Relaxed structures from a DFT study of a free-standing (201) film of 7 cation layers cut from antipolar orthorhombic (Pbca) HfO2; indexed on a 10.0 × 5.2 × 5.0 Å cell, bare

They can include metastable forms, forms that only their symmetry keeps from distorting, and reference structures, such as a clean host or a free molecule. Many lattices were held, and may come from another functional. Learned potentials proposed many of the starting structures, and made any amorphous part.

A film (28 Hf and 56 O atoms), relaxed in r2SCAN+rVV10:
84
Lattice="5.2154 0 0 0 14.1844 0 0 0 26.1" pbc="T T F"
O 2.557 5.331 7.011
O 2.499 12.447 7.037
O 3.883 9.085 7.381
O 3.856 2.005 7.499
Hf 2.776 0.129 7.812
O 1.398 1.744 7.808
Hf 2.794 7.225 7.84
O 1.378 8.807 7.761
Hf 2.589 10.533 7.799
Hf 2.604 3.544 7.9
O 4.664 6.917 8.522
O 4.572 14.083 8.72
O 4.033 11.055 9.118
Hf 5.113 1.996 9.249
O 4.076 3.951 9.246
Hf 5.082 9.029 9.259
O 2.039 6.382 9.422
O 1.897 13.696 9.434
O 1.332 3.717 9.499
O 1.374 10.78 9.45
Hf 0.181 5.576 9.837
Hf 0.177 12.51 9.756
O 3.148 8.716 9.952
O 3.264 1.825 10.412
O 0.464 7.814 10.785
O 0.646 1.286 11.045
O 3.931 12.815 11.112
Hf 2.804 3.813 11.236
O 3.856 5.699 11.188
Hf 2.842 10.832 11.159
Hf 2.426 0.194 11.373
Hf 2.421 7.33 11.353
O 4.735 10.238 11.485
O 1.289 12.435 11.484
O 1.308 5.312 11.58
O 4.587 3.579 12.198
O 2.07 9.378 12.226
O 2.009 2.929 12.846
O 3.88 0.394 12.896
O 3.926 7.494 12.879
Hf 0.179 9.024 12.988
Hf 5.029 12.668 13.035
Hf 0.186 1.975 13.064
Hf 5.036 5.621 13.113
O 1.335 0.065 13.204
O 1.288 7.151 13.221
O 3.205 11.716 13.254
O 3.145 5.268 13.875
O 0.628 11.066 13.903
O 3.907 9.333 14.521
O 3.926 2.209 14.615
O 0.481 4.408 14.616
Hf 2.789 0.266 14.727
Hf 2.794 7.316 14.748
Hf 2.373 3.812 14.941
O 1.359 8.946 14.913
Hf 2.411 10.832 14.865
O 1.284 1.829 14.987
O 4.569 13.358 15.055
O 4.751 6.831 15.315
O 1.951 12.82 15.689
O 2.067 5.931 16.15
Hf 5.038 2.134 16.344
Hf 5.034 9.068 16.264
O 3.841 3.864 16.649
O 3.883 10.928 16.602
O 3.318 0.949 16.665
O 3.176 8.263 16.678
Hf 0.133 5.615 16.842
O 1.139 10.694 16.855
Hf 0.102 12.648 16.852
O 1.182 3.589 16.981
O 0.642 0.562 17.379
O 0.55 7.728 17.579
Hf 2.611 11.1 18.201
Hf 2.439 0.331 18.288
Hf 2.626 4.111 18.301
O 3.837 5.837 18.34
Hf 2.42 7.419 18.259
O 3.817 12.901 18.292
O 1.359 12.639 18.601
O 1.332 5.558 18.719
O 2.716 2.198 19.063
O 2.657 9.313 19.089

A film (28 Hf and 56 O atoms), relaxed in r2SCAN+rVV10:
84
Lattice="5.2154 0 0 0 14.1844 0 0 0 26.2" pbc="T T F"
O 2.563 5.284 6.98
O 2.51 12.409 7.065
O 3.891 9.07 7.408
O 3.868 1.962 7.505
Hf 2.788 0.092 7.837
O 1.412 1.704 7.819
Hf 2.797 7.18 7.804
O 1.387 8.777 7.773
Hf 2.591 10.507 7.841
Hf 2.618 3.506 7.892
O 4.668 6.875 8.465
O 4.581 14.046 8.75
O 4.088 3.92 9.243
O 4.028 11.02 9.176
Hf 5.129 1.962 9.259
Hf 5.084 8.994 9.267
O 2.075 6.333 9.387
O 1.341 3.694 9.485
O 1.366 10.736 9.489
O 1.904 13.657 9.46
Hf 0.196 5.575 9.804
Hf 0.185 12.477 9.796
O 3.147 8.678 9.983
O 3.274 1.8 10.417
O 0.474 7.695 10.708
O 0.659 1.277 11.056
Hf 2.814 3.772 11.205
O 3.849 5.674 11.169
Hf 2.861 10.781 11.214
O 3.94 12.776 11.157
Hf 2.409 7.309 11.341
Hf 2.422 0.171 11.394
O 4.734 10.119 11.527
O 1.295 12.403 11.525
O 1.337 5.296 11.559
O 4.561 3.57 12.274
O 2.041 9.319 12.281
O 1.994 2.959 12.839
O 3.87 0.399 12.907
O 3.955 7.496 12.915
Hf 5.039 5.57 13.037
Hf 0.186 1.928 13.143
Hf 0.162 9.057 13.145
Hf 5.027 12.673 13.08
O 1.347 0.065 13.217
O 1.233 7.158 13.259
O 3.248 11.598 13.25
O 0.62 11.036 13.923
O 3.248 5.409 14.079
O 0.61 4.689 14.633
O 3.973 2.204 14.679
Hf 2.752 7.389 14.683
Hf 2.802 0.332 14.783
O 3.878 9.203 14.766
Hf 2.412 3.735 14.897
Hf 2.415 10.809 14.895
O 1.281 1.857 14.988
O 4.582 13.382 15.026
O 1.337 8.926 15.08
O 1.987 12.817 15.62
O 1.758 6.491 16.253
O 3.816 4.066 16.419
O 4.2 7.182 16.372
O 3.959 11.066 16.464
Hf 5.04 2.185 16.592
O 3.312 0.959 16.739
Hf 5.076 9.109 16.704
O 1.421 3.618 16.802
O 1.246 10.77 16.838
Hf 0.184 12.68 16.802
Hf 0.164 5.374 17.067
O 0.7 0.458 17.295
Hf 2.649 7.137 17.962
O 0.974 8.272 18.075
Hf 2.791 11.147 18.11
O 3.518 9.187 18.191
O 3.903 12.854 18.295
Hf 2.404 0.274 18.355
O 4.679 2.967 18.386
Hf 2.848 3.792 18.36
O 3.984 5.658 18.534
O 1.52 5.485 18.605
O 1.43 12.574 18.625
O 2.304 2.012 19.22
